Relaxed crystal structures

ZnAlPSe (R3m), relaxed in HSE06+D3:
{"group": "R3m", "cell": {"a": 3.883, "c": 19.171}, "sites": [["Zn", "3a", 0, 0, 0], ["Al", "3a", 0, 0, 0.491], ["P", "3a", 0, 0, 0.1213], ["Se", "3a", 0, 0, 0.6169]]}
